Relaxed structures: P-3m1 MgCl2(0001) on Immm K2PtS2(011)

12 cells of MgCl2(0001) on 6 of K2PtS2(011), with [1-100] along [11-1]; the film is strained by −2.2% and −4.8% in the plane and +3.5% along its normal. The learned potential PET-MAD placed the film on the substrate, for up to three pairs of terminations. DFT then relaxed up to 6 Å on each side of the interface, with the rest of the substrate held and the rest of the film rigid, and the same atoms of each slab alone.

The interface (96 Cl, 48 K, 48 Mg, 24 Pt and 48 S atoms), relaxed in r2SCAN+rVV10:
264
Lattice="1.8051 5.8401 0 -19.8557 5.8401 0 0 0 57.6" pbc="T T F"
K -3.611 1.288 6.896
K -0.001 1.288 6.896
K -16.247 7.128 6.896
K -12.636 7.128 6.896
K -9.026 7.128 6.896
K -5.416 7.128 6.896
S -12.639 3.858 7.261
S -9.029 3.858 7.261
S -5.419 3.858 7.261
S -1.809 3.858 7.261
S -18.054 9.698 7.261
S -14.444 9.698 7.261
Pt -14.446 4.74 8.506
Pt -10.836 4.74 8.506
Pt -7.226 4.74 8.506
Pt -3.615 4.74 8.506
Pt -0.005 4.74 8.506
Pt -16.251 10.58 8.506
S -16.25 5.673 9.731
S -12.639 5.673 9.731
S -9.029 5.673 9.731
S -5.419 5.673 9.731
S -1.809 5.673 9.731
S -18.055 11.513 9.731
K -5.416 2.476 10.264
K -1.806 2.476 10.264
K -18.052 8.316 10.264
K -14.442 8.316 10.264
K -10.831 8.316 10.264
K -7.221 8.316 10.264
K -18.051 5.433 12.383
K -14.441 5.433 12.383
K -10.83 5.433 12.383
K -7.22 5.433 12.383
K -3.61 5.433 12.383
K 0 5.433 12.383
S -7.22 2.225 12.889
S -3.61 2.225 12.889
S 0 2.225 12.889
S -16.246 8.065 12.889
S -12.636 8.065 12.889
S -9.025 8.065 12.889
Pt -9.025 3.152 14.113
Pt -5.415 3.152 14.113
Pt -1.805 3.152 14.113
Pt -18.051 8.993 14.113
Pt -14.44 8.993 14.113
Pt -10.83 8.993 14.113
S -10.83 4.08 15.337
S -7.22 4.08 15.337
S -3.61 4.08 15.337
S 0 4.08 15.337
S -16.246 9.92 15.337
S -12.636 9.92 15.337
K 0 0.871 15.843
K -16.246 6.712 15.843
K -12.636 6.712 15.843
K -9.025 6.712 15.843
K -5.415 6.712 15.843
K -1.805 6.712 15.843
K -12.636 3.857 18.007
K -9.025 3.857 18.007
K -5.415 3.857 18.007
K -1.805 3.857 18.007
K -18.051 9.697 18.007
K -14.44 9.697 18.007
S -1.805 0.648 18.513
S -18.051 6.489 18.513
S -14.441 6.489 18.513
S -10.83 6.489 18.513
S -7.22 6.489 18.513
S -3.61 6.489 18.513
Pt -3.61 1.576 19.736
Pt 0 1.576 19.736
Pt -16.246 7.416 19.736
Pt -12.636 7.416 19.736
Pt -9.025 7.416 19.736
Pt -5.415 7.416 19.736
S -5.415 2.504 20.96
S -1.805 2.504 20.96
S -18.051 8.344 20.96
S -14.44 8.344 20.96
S -10.83 8.344 20.96
S -7.22 8.344 20.96
K -14.44 5.135 21.466
K -10.83 5.135 21.466
K -7.22 5.135 21.466
K -3.61 5.135 21.466
K 0 5.135 21.466
K -16.246 10.976 21.466
K -7.23 2.249 23.617
K -3.613 2.257 23.593
K 0.006 2.255 23.591
K -16.242 8.092 23.61
K -12.636 8.095 23.613
K -9.028 8.09 23.621
S -16.244 4.899 24.128
S -12.637 4.912 24.134
S -9.033 4.901 24.148
S -5.423 4.906 24.128
S -1.805 4.926 24.096
S -18.047 10.754 24.104
Pt -18.05 5.843 25.348
Pt 0.004 5.848 25.337
Pt -14.447 5.843 25.364
Pt -10.836 5.842 25.377
Pt -7.224 5.829 25.378
Pt -3.61 5.837 25.353
S 0.003 0.903 26.589
S -16.259 6.731 26.61
S -12.65 6.748 26.607
S -9.029 6.734 26.624
S -5.409 6.705 26.624
S -1.795 6.724 26.593
K -5.414 3.44 26.922
K -1.802 3.459 26.858
K -18.048 9.336 26.922
K -9.026 3.466 26.996
K -14.445 9.319 26.974
K -10.833 9.315 26.956
Cl -15.834 10.645 29.947
Cl -8.427 5.29 30.049
Cl 0.687 5.771 30.024
Cl -11.728 6.27 30.02
Cl -15.048 7.265 29.977
Cl -18.39 8.229 30.001
Cl -9.179 8.731 30.018
Cl -12.488 9.687 29.955
Cl -1.85 3.356 30.064
Cl -5.136 4.324 30.08
Cl -2.617 6.761 30.096
Cl -5.893 7.758 30.083
Mg -12.347 4.362 31.446
Mg -15.673 5.324 31.361
Mg -18.999 6.269 31.386
Mg -9.807 6.771 31.427
Mg -13.106 7.734 31.399
Mg -16.41 8.71 31.408
Mg -2.452 1.393 31.465
Mg -5.747 2.385 31.519
Mg -9.04 3.381 31.5
Mg 0.129 3.853 31.468
Mg -3.19 4.836 31.513
Mg -6.503 5.809 31.475
Cl -0.47 1.895 32.843
Cl -13.741 5.811 32.823
Cl -17.033 6.767 32.795
Cl -11.169 8.258 32.827
Cl -14.453 9.229 32.798
Cl -17.752 10.181 32.837
Cl -3.777 2.881 32.905
Cl -7.094 3.875 32.915
Cl -10.414 4.85 32.88
Cl -1.223 5.305 32.904
Cl -4.567 6.288 32.919
Cl -7.878 7.276 32.873
Cl -1.857 3.422 35.965
Cl -5.167 4.396 35.965
Cl -8.476 5.369 35.965
Cl 0.7 5.856 35.965
Cl -11.785 6.342 35.965
Cl -2.609 6.829 35.965
Cl -15.094 7.316 35.965
Cl -5.919 7.802 35.965
Cl -18.404 8.289 35.965
Cl -9.228 8.776 35.965
Cl -12.537 9.749 35.965
Cl -15.846 10.722 35.965
Mg -2.461 1.484 37.379
Mg -5.771 2.457 37.379
Mg -9.08 3.43 37.379
Mg 0.096 3.917 37.379
Mg -12.389 4.404 37.379
Mg -3.213 4.89 37.379
Mg -15.698 5.377 37.379
Mg -6.523 5.864 37.379
Mg -19.008 6.35 37.379
Mg -9.832 6.837 37.379
Mg -13.141 7.81 37.379
Mg -16.451 8.784 37.379
Cl -0.508 1.978 38.794
Cl -3.817 2.952 38.794
Cl -7.127 3.925 38.794
Cl -10.436 4.898 38.794
Cl -1.26 5.385 38.794
Cl -13.745 5.872 38.794
Cl -4.57 6.358 38.794
Cl -17.055 6.845 38.794
Cl -7.879 7.332 38.794
Cl -11.188 8.305 38.794
Cl -14.497 9.278 38.794
Cl -17.807 10.252 38.794
Cl -1.857 3.422 42.015
Cl -5.167 4.396 42.015
Cl -8.476 5.369 42.015
Cl 0.7 5.856 42.015
Cl -11.785 6.342 42.015
Cl -2.609 6.829 42.015
Cl -15.094 7.316 42.015
Cl -5.919 7.802 42.015
Cl -18.404 8.289 42.015
Cl -9.228 8.776 42.015
Cl -12.537 9.749 42.015
Cl -15.846 10.722 42.015
Mg -2.461 1.484 43.43
Mg -5.771 2.457 43.43
Mg -9.08 3.43 43.43
Mg 0.096 3.917 43.43
Mg -12.389 4.404 43.43
Mg -3.213 4.89 43.43
Mg -15.698 5.377 43.43
Mg -6.523 5.864 43.43
Mg -19.008 6.35 43.43
Mg -9.832 6.837 43.43
Mg -13.141 7.81 43.43
Mg -16.451 8.784 43.43
Cl -0.508 1.978 44.844
Cl -3.817 2.952 44.844
Cl -7.127 3.925 44.844
Cl -10.436 4.898 44.844
Cl -1.26 5.385 44.844
Cl -13.745 5.872 44.844
Cl -4.57 6.358 44.844
Cl -17.055 6.845 44.844
Cl -7.879 7.332 44.844
Cl -11.188 8.305 44.844
Cl -14.497 9.278 44.844
Cl -17.807 10.252 44.844
Cl -1.88 3.474 47.931
Cl -5.19 4.448 47.931
Cl -8.499 5.421 47.931
Cl 0.677 5.908 47.931
Cl -11.808 6.394 47.931
Cl -2.633 6.881 47.931
Cl -15.118 7.368 47.931
Cl -5.942 7.854 47.931
Cl -18.427 8.341 47.931
Cl -9.251 8.828 47.931
Cl -12.56 9.801 47.931
Cl -15.87 10.774 47.931
Mg -2.486 1.537 49.344
Mg -5.795 2.51 49.344
Mg -9.104 3.483 49.344
Mg 0.071 3.97 49.344
Mg -12.414 4.457 49.344
Mg -3.238 4.944 49.344
Mg -15.723 5.43 49.344
Mg -6.547 5.917 49.344
Mg -19.032 6.403 49.344
Mg -9.857 6.89 49.344
Mg -13.166 7.864 49.344
Mg -16.475 8.837 49.344
Cl -0.532 2.03 50.765
Cl -3.841 3.003 50.765
Cl -7.15 3.976 50.765
Cl -10.46 4.95 50.765
Cl -1.284 5.436 50.765
Cl -13.769 5.923 50.765
Cl -4.593 6.41 50.765
Cl -17.078 6.896 50.765
Cl -7.903 7.383 50.765
Cl -11.212 8.356 50.765
Cl -14.521 9.33 50.765
Cl -17.831 10.303 50.765

The strained slab of P-3m1 MgCl2(0001) alone (96 Cl and 48 Mg atoms), relaxed in r2SCAN+rVV10:
144
Lattice="1.8051 5.8401 0 -19.8557 5.8401 0 0 0 34.56" pbc="T T F"
Cl -1.84 3.377 6.91
Cl -5.149 4.347 6.912
Cl -8.459 5.323 6.911
Cl 0.718 5.809 6.911
Cl -11.769 6.296 6.91
Cl -2.59 6.783 6.91
Cl -15.078 7.27 6.91
Cl -5.903 7.756 6.91
Cl -18.387 8.242 6.91
Cl -9.211 8.73 6.911
Cl -12.521 9.704 6.911
Cl -15.83 10.675 6.91
Mg -2.444 1.441 8.333
Mg -5.755 2.415 8.33
Mg -9.064 3.387 8.332
Mg 0.112 3.873 8.332
Mg -12.374 4.36 8.333
Mg -3.196 4.847 8.334
Mg -15.684 5.334 8.333
Mg -6.506 5.82 8.333
Mg -18.992 6.306 8.333
Mg -9.817 6.793 8.332
Mg -13.126 7.767 8.332
Mg -16.435 8.739 8.332
Cl -0.491 1.933 9.746
Cl -3.8 2.907 9.745
Cl -7.11 3.88 9.744
Cl -10.42 4.853 9.746
Cl -1.243 5.34 9.745
Cl -13.729 5.826 9.745
Cl -4.553 6.314 9.745
Cl -17.039 6.801 9.746
Cl -7.863 7.287 9.745
Cl -11.172 8.26 9.745
Cl -14.482 9.233 9.744
Cl -17.791 10.206 9.745
Cl -1.848 3.389 12.85
Cl -5.158 4.362 12.85
Cl -8.467 5.335 12.85
Cl 0.709 5.822 12.85
Cl -11.776 6.309 12.85
Cl -2.6 6.795 12.85
Cl -15.085 7.282 12.85
Cl -5.91 7.769 12.85
Cl -18.395 8.255 12.85
Cl -9.219 8.742 12.85
Cl -12.528 9.716 12.85
Cl -15.837 10.689 12.85
Mg -2.452 1.45 14.264
Mg -5.762 2.424 14.264
Mg -9.071 3.397 14.264
Mg 0.105 3.884 14.264
Mg -12.38 4.37 14.264
Mg -3.204 4.857 14.264
Mg -15.69 5.343 14.264
Mg -6.514 5.83 14.264
Mg -18.999 6.317 14.264
Mg -9.823 6.804 14.264
Mg -13.132 7.777 14.264
Mg -16.442 8.75 14.264
Cl -0.499 1.945 15.679
Cl -3.809 2.918 15.679
Cl -7.118 3.891 15.679
Cl -10.427 4.865 15.679
Cl -1.251 5.351 15.679
Cl -13.736 5.838 15.679
Cl -4.561 6.325 15.679
Cl -17.046 6.812 15.679
Cl -7.87 7.298 15.679
Cl -11.179 8.272 15.679
Cl -14.489 9.245 15.679
Cl -17.798 10.218 15.679
Cl -1.848 3.389 18.9
Cl -5.158 4.362 18.9
Cl -8.467 5.335 18.9
Cl 0.709 5.822 18.9
Cl -11.776 6.309 18.9
Cl -2.6 6.795 18.9
Cl -15.085 7.282 18.9
Cl -5.91 7.769 18.9
Cl -18.395 8.255 18.9
Cl -9.219 8.742 18.9
Cl -12.528 9.716 18.9
Cl -15.837 10.689 18.9
Mg -2.452 1.45 20.314
Mg -5.762 2.424 20.314
Mg -9.071 3.397 20.314
Mg 0.105 3.884 20.314
Mg -12.38 4.37 20.314
Mg -3.204 4.857 20.314
Mg -15.69 5.343 20.314
Mg -6.514 5.83 20.314
Mg -18.999 6.317 20.314
Mg -9.823 6.804 20.314
Mg -13.132 7.777 20.314
Mg -16.442 8.75 20.314
Cl -0.499 1.945 21.729
Cl -3.809 2.918 21.729
Cl -7.118 3.891 21.729
Cl -10.427 4.865 21.729
Cl -1.251 5.351 21.729
Cl -13.736 5.838 21.729
Cl -4.561 6.325 21.729
Cl -17.046 6.812 21.729
Cl -7.87 7.298 21.729
Cl -11.179 8.272 21.729
Cl -14.489 9.245 21.729
Cl -17.798 10.218 21.729
Cl -1.872 3.441 24.816
Cl -5.181 4.414 24.816
Cl -8.49 5.388 24.816
Cl 0.685 5.874 24.816
Cl -11.8 6.361 24.816
Cl -2.624 6.848 24.816
Cl -15.109 7.334 24.816
Cl -5.933 7.821 24.816
Cl -18.418 8.308 24.816
Cl -9.242 8.794 24.816
Cl -12.552 9.768 24.816
Cl -15.861 10.741 24.816
Mg -2.477 1.503 26.229
Mg -5.786 2.477 26.229
Mg -9.095 3.45 26.229
Mg 0.08 3.937 26.229
Mg -12.405 4.423 26.229
Mg -3.229 4.91 26.229
Mg -15.714 5.397 26.229
Mg -6.538 5.883 26.229
Mg -19.023 6.37 26.229
Mg -9.848 6.857 26.229
Mg -13.157 7.83 26.229
Mg -16.466 8.803 26.229
Cl -0.523 1.996 27.65
Cl -3.832 2.97 27.65
Cl -7.142 3.943 27.65
Cl -10.451 4.916 27.65
Cl -1.275 5.403 27.65
Cl -13.76 5.89 27.65
Cl -4.585 6.376 27.65
Cl -17.07 6.863 27.65
Cl -7.894 7.35 27.65
Cl -11.203 8.323 27.65
Cl -14.512 9.296 27.65
Cl -17.822 10.27 27.65
